Relaxed structures: P4mm BaTiO3(100) on I4/mmm Rb2HgO2(001)

5 cells of BaTiO3(100) on 5 of Rb2HgO2(001), with [01-2] along [2-10]; the film is strained by +2.8% and +1.2% in the plane and −1.0% along its normal. The learned potential PET-MAD placed the film on the substrate, for up to three pairs of terminations. DFT then relaxed up to 6 Å on each side of the interface, with the rest of the substrate held and the rest of the film rigid, and the same atoms of each slab alone.

The interface (25 Ba, 15 Hg, 105 O, 30 Rb and 25 Ti atoms), relaxed in r2SCAN+rVV10:
200
Lattice="4.0872 8.1744 0 -8.1744 4.0872 0 0 0 53.76" pbc="T T F"
Rb -2.037 2.052 6.939
Rb -6.124 6.139 6.939
Rb -2.037 6.139 6.939
Rb 2.05 6.139 6.939
Rb -2.037 10.226 6.939
O -8.166 4.098 7.439
O -4.078 4.098 7.439
O 0.009 4.098 7.439
O -4.079 8.185 7.439
O 0.009 8.185 7.439
Hg 0.004 0.006 9.409
Hg -4.083 4.093 9.409
Hg 0.004 4.093 9.409
Hg -4.083 8.18 9.409
Hg 0.004 8.18 9.409
O 0 0 11.378
O -4.087 4.087 11.378
O 0 4.087 11.378
O -4.087 8.174 11.378
O 0 8.174 11.378
Rb -2.044 2.044 11.78
Rb -6.131 6.131 11.78
Rb -2.044 6.131 11.78
Rb 2.044 6.131 11.78
Rb -2.044 10.218 11.78
Rb 0 0 14.139
Rb -4.087 4.087 14.139
Rb 0 4.087 14.139
Rb -4.087 8.174 14.139
Rb 0 8.174 14.139
O -2.044 2.044 14.541
O -6.131 6.131 14.541
O -2.044 6.131 14.541
O 2.044 6.131 14.541
O -2.044 10.218 14.541
Hg -2.044 2.044 16.525
Hg -6.131 6.131 16.525
Hg -2.044 6.131 16.525
Hg 2.044 6.131 16.525
Hg -2.044 10.218 16.525
O -2.044 2.044 18.509
O -6.131 6.131 18.509
O -2.044 6.131 18.509
O 2.044 6.131 18.509
O -2.044 10.218 18.509
Rb 0 0 18.911
Rb -4.087 4.087 18.911
Rb 0 4.087 18.911
Rb -4.087 8.174 18.911
Rb 0 8.174 18.911
Rb -2.044 2.044 21.27
Rb -6.131 6.131 21.27
Rb -2.044 6.131 21.27
Rb 2.044 6.131 21.27
Rb -2.044 10.218 21.27
O -4.079 12.238 21.519
O -0.009 4.084 21.632
O -4.08 8.193 21.618
O -4.069 4.08 21.659
O 0.023 8.165 22.161
Hg 3.997 8.201 23.482
Hg -4.144 4.018 23.63
Hg -0.012 4.204 23.602
Hg -4.083 8.133 23.588
Hg -0.039 8.184 24.092
O 3.872 8.257 25.418
O -4.066 8.069 25.543
O -4.213 3.962 25.589
O -0.039 4.343 25.554
Rb -2.346 5.986 26.134
O -0.182 8.219 26.116
Rb -2.361 10.41 26.103
Rb -1.848 2.243 26.17
Rb 2.207 5.997 26.238
Rb -6.247 6.058 26.185
Ti 0.159 8.367 27.901
O 1.806 8.128 28.249
O -0.311 1.941 28.377
O -3.842 10.127 28.418
O -0.546 9.971 28.656
O -6.076 8.119 28.806
O -6.117 4.699 28.867
O -0.629 7.027 28.92
O -3.303 4.518 29.148
O -3.247 7.247 29.111
Ti -4.859 3.574 29.218
Ti -4.361 8.687 29.186
Ti 0.516 3.118 29.257
O -0.7 4.445 29.443
Ti -1.971 5.857 29.425
Ba 3.8 8.04 29.913
O -4.42 9.151 31.005
O 0.597 2.59 31.072
O -5.057 3.377 31.07
Ba 0.995 5.694 31.091
Ba -1.438 8.77 31.106
Ba -2.287 2.874 31.166
O -1.951 6.056 31.198
Ba -4.84 6.187 31.202
O 1.326 8.438 31.28
O -0.714 4.334 33.024
O -1.023 1.47 33.128
Ti 0.533 2.413 33.091
Ti -5.25 3.263 33.112
O -3.463 4.743 33.071
O -6.406 5.142 33.115
O 2.557 6.721 33.103
O -0.243 7.147 33.108
O -3.203 7.638 33.074
O -5.946 8.004 33.054
Ti 1.391 8.174 33.075
Ti -4.406 9.043 33.088
O 0.076 10.077 33.136
O -2.66 10.417 33.074
Ti -1.894 5.743 33.156
O 0.557 2.675 35.055
Ba -2.331 2.96 35.054
O -5.165 3.493 35.055
Ba 0.939 5.412 35.054
O -1.895 5.945 35.055
Ba -4.783 6.229 35.054
O 1.375 8.397 35.055
Ba -1.513 8.682 35.054
O -4.348 9.215 35.055
Ba -3.966 11.951 35.054
O -1.034 1.469 37.023
Ti 0.519 2.451 37.023
Ti -5.203 3.269 37.023
O -0.724 4.327 37.023
O -3.486 4.739 37.023
O -6.446 5.144 37.023
Ti -1.933 5.721 37.023
O 2.545 6.779 37.023
O -0.217 7.191 37.023
O -3.177 7.597 37.023
O -5.939 8.008 37.023
Ti 1.336 8.174 37.023
Ti -4.386 8.991 37.023
O 0.093 10.049 37.023
O -2.669 10.461 37.023
O 0.557 2.675 38.992
Ba -2.331 2.96 38.991
O -5.165 3.493 38.992
Ba 0.939 5.412 38.991
O -1.895 5.945 38.992
Ba -4.783 6.229 38.991
O 1.375 8.397 38.992
Ba -1.513 8.682 38.991
O -4.348 9.215 38.992
Ba -3.966 11.951 38.991
O -1.034 1.469 40.959
Ti 0.519 2.451 40.959
Ti -5.203 3.269 40.959
O -0.724 4.327 40.959
O -3.486 4.739 40.959
O -6.446 5.144 40.959
Ti -1.933 5.721 40.959
O 2.545 6.779 40.959
O -0.217 7.191 40.959
O -3.177 7.597 40.959
O -5.939 8.008 40.959
Ti 1.336 8.174 40.959
Ti -4.386 8.991 40.959
O 0.093 10.049 40.959
O -2.669 10.461 40.959
O 0.555 2.677 42.909
Ba -2.325 2.956 42.901
O -5.167 3.495 42.909
Ba 0.944 5.408 42.901
O -1.897 5.947 42.909
Ba -4.778 6.226 42.901
O 1.372 8.399 42.909
Ba -1.508 8.678 42.901
O -4.35 9.217 42.909
Ba -3.96 11.948 42.901
O -1.043 1.427 44.91
Ti 0.526 2.477 44.926
Ti -5.196 3.295 44.926
O -0.718 4.298 44.911
O -3.496 4.696 44.91
O -6.44 5.116 44.911
Ti -1.926 5.747 44.926
O 2.552 6.751 44.911
O -0.226 7.149 44.91
O -3.17 7.568 44.911
O -5.948 7.966 44.91
Ti 1.344 8.199 44.926
Ti -4.378 9.017 44.926
O 0.099 10.021 44.911
O -2.678 10.418 44.91
Ba -2.324 2.938 46.735
Ba 0.945 5.39 46.735
Ba -4.777 6.207 46.735
Ba -1.507 8.66 46.735
Ba -3.959 11.929 46.735
O 0.554 2.686 46.797
O -5.168 3.503 46.797
O -1.899 5.956 46.797
O 1.371 8.408 46.797
O -4.351 9.225 46.797

The strained slab of P4mm BaTiO3(100) alone (25 Ba, 75 O and 25 Ti atoms), relaxed in r2SCAN+rVV10:
125
Lattice="4.0872 8.1744 0 -8.1744 4.0872 0 0 0 30.72" pbc="T T F"
O -1.032 1.529 6.551
O -0.746 4.408 6.551
O -3.484 4.799 6.551
O -6.468 5.225 6.551
O 2.524 6.86 6.551
O -0.215 7.251 6.551
O -3.199 7.678 6.551
O -5.937 8.069 6.551
O 0.071 10.13 6.551
O -2.667 10.521 6.551
Ti 0.499 2.472 6.66
Ti -5.223 3.289 6.66
Ti -1.953 5.742 6.66
Ti 1.317 8.194 6.66
Ti -4.405 9.011 6.66
Ba -2.347 2.983 8.418
Ba 0.923 5.436 8.418
Ba -4.799 6.253 8.418
Ba -1.53 8.706 8.418
Ba -3.982 11.975 8.418
O 0.53 2.689 8.513
O -5.192 3.506 8.513
O -1.922 5.958 8.513
O 1.348 8.411 8.513
O -4.374 9.228 8.513
O -1.052 1.464 10.479
Ti 0.496 2.454 10.496
Ti -5.226 3.272 10.496
O -0.747 4.339 10.479
O -3.505 4.734 10.479
O -6.469 5.156 10.479
Ti -1.956 5.724 10.496
O 2.523 6.791 10.479
O -0.235 7.186 10.479
O -3.199 7.609 10.479
O -5.957 8.004 10.479
Ti 1.313 8.176 10.496
Ti -4.409 8.994 10.496
O 0.071 10.061 10.479
O -2.687 10.456 10.479
O 0.533 2.682 12.436
Ba -2.354 2.966 12.435
O -5.189 3.499 12.436
Ba 0.915 5.419 12.435
O -1.919 5.952 12.436
Ba -4.807 6.236 12.435
O 1.351 8.404 12.436
Ba -1.537 8.689 12.435
O -4.371 9.221 12.436
Ba -3.989 11.958 12.435
O -1.058 1.476 14.404
Ti 0.495 2.458 14.404
Ti -5.227 3.276 14.404
O -0.748 4.334 14.404
O -3.51 4.746 14.404
O -6.47 5.151 14.404
Ti -1.957 5.728 14.404
O 2.522 6.786 14.404
O -0.24 7.198 14.404
O -3.2 7.604 14.404
O -5.962 8.015 14.404
Ti 1.313 8.18 14.404
Ti -4.409 8.998 14.404
O 0.069 10.056 14.404
O -2.692 10.468 14.404
O 0.533 2.682 16.372
Ba -2.354 2.966 16.371
O -5.189 3.499 16.372
Ba 0.915 5.419 16.371
O -1.919 5.952 16.372
Ba -4.807 6.236 16.371
O 1.351 8.404 16.372
Ba -1.537 8.689 16.371
O -4.371 9.221 16.372
Ba -3.989 11.958 16.371
O -1.058 1.476 18.34
Ti 0.495 2.458 18.34
Ti -5.227 3.276 18.34
O -0.748 4.334 18.34
O -3.51 4.746 18.34
O -6.47 5.151 18.34
Ti -1.957 5.728 18.34
O 2.522 6.786 18.34
O -0.24 7.198 18.34
O -3.2 7.604 18.34
O -5.962 8.015 18.34
Ti 1.313 8.18 18.34
Ti -4.409 8.998 18.34
O 0.069 10.056 18.34
O -2.692 10.468 18.34
O 0.531 2.684 20.29
Ba -2.349 2.963 20.282
O -5.191 3.501 20.29
Ba 0.921 5.415 20.282
O -1.921 5.954 20.29
Ba -4.801 6.232 20.282
O 1.349 8.406 20.29
Ba -1.532 8.685 20.282
O -4.373 9.223 20.29
Ba -3.984 11.954 20.282
O -1.067 1.433 22.291
Ti 0.502 2.484 22.307
Ti -5.219 3.301 22.307
O -0.742 4.305 22.291
O -3.519 4.703 22.291
O -6.464 5.123 22.291
Ti -1.95 5.754 22.307
O 2.528 6.758 22.291
O -0.25 7.155 22.291
O -3.194 7.575 22.291
O -5.972 7.973 22.291
Ti 1.32 8.206 22.307
Ti -4.402 9.024 22.307
O 0.076 10.027 22.291
O -2.702 10.425 22.291
Ba -2.348 2.944 24.115
Ba 0.922 5.397 24.115
Ba -4.8 6.214 24.115
Ba -1.531 8.666 24.115
Ba -3.983 11.936 24.115
O 0.53 2.693 24.178
O -5.192 3.51 24.178
O -1.922 5.962 24.178
O 1.347 8.415 24.178
O -4.375 9.232 24.178

The interface (25 Ba, 15 Hg, 105 O, 30 Rb and 25 Ti atoms), relaxed in r2SCAN+rVV10:
200
Lattice="4.0872 8.1744 0 -8.1744 4.0872 0 0 0 53.76" pbc="T T F"
Rb -2.037 2.052 7.202
Rb -6.124 6.139 7.202
Rb -2.037 6.139 7.202
Rb 2.05 6.139 7.202
Rb -2.037 10.226 7.202
O -8.166 4.098 7.703
O -4.078 4.098 7.703
O 0.009 4.098 7.703
O -4.079 8.185 7.703
O 0.009 8.185 7.703
Hg 0.004 0.006 9.672
Hg -4.083 4.093 9.672
Hg 0.004 4.093 9.672
Hg -4.083 8.18 9.672
Hg 0.004 8.18 9.672
O 0 0 11.641
O -4.087 4.087 11.641
O 0 4.087 11.641
O -4.087 8.174 11.641
O 0 8.174 11.641
Rb -2.044 2.044 12.044
Rb -6.131 6.131 12.044
Rb -2.044 6.131 12.044
Rb 2.044 6.131 12.044
Rb -2.044 10.218 12.044
Rb 0 0 14.402
Rb -4.087 4.087 14.402
Rb 0 4.087 14.402
Rb -4.087 8.174 14.402
Rb 0 8.174 14.402
O -2.044 2.044 14.805
O -6.131 6.131 14.805
O -2.044 6.131 14.805
O 2.044 6.131 14.805
O -2.044 10.218 14.805
Hg -2.044 2.044 16.789
Hg -6.131 6.131 16.789
Hg -2.044 6.131 16.789
Hg 2.044 6.131 16.789
Hg -2.044 10.218 16.789
O -2.044 2.044 18.773
O -6.131 6.131 18.773
O -2.044 6.131 18.773
O 2.044 6.131 18.773
O -2.044 10.218 18.773
Rb 0 0 19.175
Rb -4.087 4.087 19.175
Rb 0 4.087 19.175
Rb -4.087 8.174 19.175
Rb 0 8.174 19.175
Rb -2.044 2.044 21.533
Rb -6.131 6.131 21.533
Rb -2.044 6.131 21.533
Rb 2.044 6.131 21.533
Rb -2.044 10.218 21.533
O -4.079 4.079 21.935
O -4.077 8.184 21.944
O -0.001 8.175 21.855
O 4.081 8.165 21.949
O -0.012 4.096 21.964
Hg -0.003 8.168 23.831
Hg -4.05 4.014 23.9
Hg -0.051 4.143 23.927
Hg 4.035 8.113 23.913
Hg -4.012 8.203 23.908
Rb -6.133 6.14 25.828
O 0.003 8.155 25.78
O -4.064 4.014 25.869
O -0.036 4.125 25.902
O 4.044 8.112 25.885
O -4.02 8.175 25.879
Rb -1.903 1.986 26.236
Rb 2.032 5.986 26.214
Rb -2.165 6.104 26.237
Rb -2.025 10.326 26.259
O -0.781 2.359 28.984
Ba -0.3 5.029 28.992
O -3.171 5.672 28.986
Ba 2.98 7.657 29.043
O 0.073 8.147 29.02
Ba -2.886 8.363 29.028
O -5.674 8.984 28.979
O -2.363 11.369 28.998
Ba -3.694 2.722 29.061
Ba -6.063 5.917 29.156
Ti 0.036 7.905 30.842
Ti -0.807 2.203 30.882
O 0.926 3.606 30.867
O -1.999 4.011 30.879
O -4.774 4.423 30.89
O -7.743 4.841 30.893
Ti -3.177 5.476 30.87
O 1.258 6.467 30.888
O -1.541 6.853 30.884
O -4.476 7.31 30.867
Ti -5.692 8.774 30.864
O 1.739 9.327 30.906
O -1.212 9.736 30.904
O -3.989 10.143 30.885
Ti -2.415 11.164 30.891
O -0.745 2.399 32.879
Ba -3.633 2.674 32.9
Ba -0.35 5.141 32.895
O -3.193 5.664 32.876
Ba -6.075 5.955 32.898
Ba 2.899 7.587 32.898
O 0.068 8.113 32.893
Ba -2.807 8.393 32.895
O -5.654 8.932 32.877
O -2.382 11.387 32.877
O -2.335 1.187 34.834
Ti -0.782 2.169 34.834
O 0.934 3.639 34.834
O -2.026 4.045 34.834
O -4.788 4.457 34.834
O -7.748 4.862 34.834
Ti -3.235 5.439 34.834
O 1.244 6.497 34.834
O -1.518 6.909 34.834
O -4.478 7.315 34.834
Ti 0.035 7.892 34.834
Ti -5.687 8.709 34.834
O -1.208 9.767 34.834
O -3.97 10.179 34.834
Ti -2.417 11.161 34.834
O -0.744 2.393 36.803
Ba -3.632 2.678 36.802
Ba -0.363 5.13 36.802
O -3.197 5.663 36.803
Ba -6.085 5.947 36.802
Ba 2.907 7.582 36.802
O 0.073 8.115 36.803
Ba -2.815 8.4 36.802
O -5.649 8.933 36.803
O -2.379 11.385 36.803
O -2.335 1.187 38.771
Ti -0.782 2.169 38.771
O 0.934 3.639 38.771
O -2.026 4.045 38.771
O -4.788 4.457 38.771
O -7.748 4.862 38.771
Ti -3.235 5.439 38.771
O 1.244 6.497 38.771
O -1.518 6.909 38.771
O -4.478 7.315 38.771
Ti 0.035 7.892 38.771
Ti -5.687 8.709 38.771
O -1.208 9.767 38.771
O -3.97 10.179 38.771
Ti -2.417 11.161 38.771
O -0.744 2.393 40.739
Ba -3.632 2.678 40.738
Ba -0.363 5.13 40.738
O -3.197 5.663 40.739
Ba -6.085 5.947 40.738
Ba 2.907 7.582 40.738
O 0.073 8.115 40.739
Ba -2.815 8.4 40.738
O -5.649 8.933 40.739
O -2.379 11.385 40.739
O -2.327 1.179 42.695
Ti -0.783 2.165 42.679
O 0.943 3.631 42.695
O -2.027 4.052 42.695
O -4.779 4.449 42.695
O -7.749 4.87 42.695
Ti -3.235 5.435 42.679
O 1.243 6.504 42.695
O -1.51 6.901 42.695
O -4.479 7.322 42.695
Ti 0.035 7.887 42.679
Ti -5.687 8.704 42.679
O -1.209 9.774 42.695
O -3.962 10.171 42.695
Ti -2.418 11.157 42.679
O -0.748 2.396 44.658
O -3.2 5.666 44.658
O 0.07 8.118 44.658
O -5.652 8.935 44.658
O -2.383 11.388 44.658
Ba -3.625 2.689 44.757
Ba -0.355 5.141 44.757
Ba -6.077 5.959 44.757
Ba 2.915 7.593 44.757
Ba -2.807 8.411 44.757
Ti -0.778 2.181 46.517
Ti -3.23 5.451 46.517
Ti 0.04 7.903 46.517
Ti -5.682 8.721 46.517
Ti -2.413 11.173 46.517
O -2.305 1.236 46.632
O 0.964 3.689 46.632
O -2.027 4.115 46.632
O -4.758 4.506 46.632
O -7.749 4.932 46.632
O 1.243 6.567 46.632
O -1.488 6.958 46.632
O -4.479 7.385 46.632
O -1.209 9.837 46.632
O -3.94 10.228 46.632

The strained slab of P4mm BaTiO3(100) alone (25 Ba, 75 O and 25 Ti atoms), relaxed in r2SCAN+rVV10:
125
Lattice="4.0872 8.1744 0 -8.1744 4.0872 0 0 0 30.72" pbc="T T F"
O -0.743 2.395 6.539
O -3.195 5.664 6.539
O 0.074 8.117 6.539
O -5.647 8.934 6.539
O -2.378 11.387 6.539
Ba -3.625 2.659 6.606
Ba -0.355 5.111 6.606
Ba -6.078 5.928 6.606
Ba 2.916 7.564 6.606
Ba -2.808 8.381 6.606
Ti -0.773 2.194 8.413
O 0.928 3.595 8.431
O -2.012 4.014 8.431
O -4.795 4.412 8.431
O -7.735 4.831 8.431
Ti -3.225 5.464 8.413
O 1.258 6.466 8.43
O -1.524 6.864 8.431
O -4.464 7.284 8.431
Ti 0.045 7.916 8.412
Ti -5.677 8.733 8.413
O 1.745 9.317 8.431
O -1.195 9.736 8.43
O -3.977 10.134 8.431
Ti -2.407 11.186 8.413
O -0.742 2.388 10.425
Ba -3.624 2.674 10.445
Ba -0.354 5.126 10.444
O -3.195 5.657 10.425
Ba -6.076 5.944 10.445
Ba 2.915 7.578 10.444
O 0.075 8.11 10.426
Ba -2.806 8.396 10.444
O -5.647 8.927 10.426
O -2.377 11.379 10.425
O -2.331 1.182 12.381
Ti -0.778 2.164 12.381
O 0.938 3.634 12.381
O -2.022 4.04 12.381
O -4.784 4.451 12.381
O -7.744 4.857 12.381
Ti -3.231 5.434 12.381
O 1.248 6.492 12.381
O -1.514 6.904 12.381
O -4.474 7.309 12.381
Ti 0.039 7.886 12.381
Ti -5.683 8.704 12.381
O -1.204 9.762 12.381
O -3.966 10.173 12.381
Ti -2.413 11.156 12.381
O -0.74 2.388 14.349
Ba -3.628 2.672 14.348
Ba -0.359 5.125 14.348
O -3.193 5.657 14.349
Ba -6.081 5.942 14.348
Ba 2.911 7.577 14.348
O 0.077 8.11 14.349
Ba -2.811 8.394 14.348
O -5.645 8.927 14.349
O -2.375 11.38 14.349
O -2.331 1.182 16.317
Ti -0.778 2.164 16.317
O 0.938 3.634 16.317
O -2.022 4.04 16.317
O -4.784 4.451 16.317
O -7.744 4.857 16.317
Ti -3.231 5.434 16.317
O 1.248 6.492 16.317
O -1.514 6.904 16.317
O -4.474 7.309 16.317
Ti 0.039 7.886 16.317
Ti -5.683 8.704 16.317
O -1.204 9.762 16.317
O -3.966 10.173 16.317
Ti -2.413 11.156 16.317
O -0.74 2.388 18.285
Ba -3.628 2.672 18.284
Ba -0.359 5.125 18.284
O -3.193 5.657 18.285
Ba -6.081 5.942 18.284
Ba 2.911 7.577 18.284
O 0.077 8.11 18.285
Ba -2.811 8.394 18.284
O -5.645 8.927 18.285
O -2.375 11.38 18.285
O -2.323 1.174 20.241
Ti -0.779 2.159 20.225
O 0.947 3.626 20.241
O -2.023 4.047 20.242
O -4.775 4.443 20.241
O -7.745 4.864 20.242
Ti -3.231 5.429 20.225
O 1.247 6.499 20.242
O -1.506 6.896 20.241
O -4.475 7.316 20.242
Ti 0.039 7.882 20.225
Ti -5.683 8.699 20.225
O -1.205 9.769 20.242
O -3.958 10.165 20.241
Ti -2.414 11.151 20.225
O -0.744 2.39 22.205
O -3.196 5.66 22.205
O 0.074 8.113 22.205
O -5.649 8.93 22.205
O -2.379 11.382 22.205
Ba -3.621 2.683 22.303
Ba -0.351 5.136 22.303
Ba -6.073 5.953 22.303
Ba 2.919 7.588 22.303
Ba -2.803 8.405 22.303
Ti -0.774 2.176 24.064
Ti -3.226 5.446 24.064
Ti 0.044 7.898 24.064
Ti -5.678 8.715 24.064
Ti -2.409 11.168 24.064
O -2.301 1.231 24.178
O 0.968 3.683 24.178
O -2.023 4.11 24.178
O -4.754 4.501 24.178
O -7.745 4.927 24.178
O 1.247 6.562 24.178
O -1.484 6.953 24.178
O -4.475 7.379 24.178
O -1.205 9.832 24.178
O -3.936 10.223 24.178
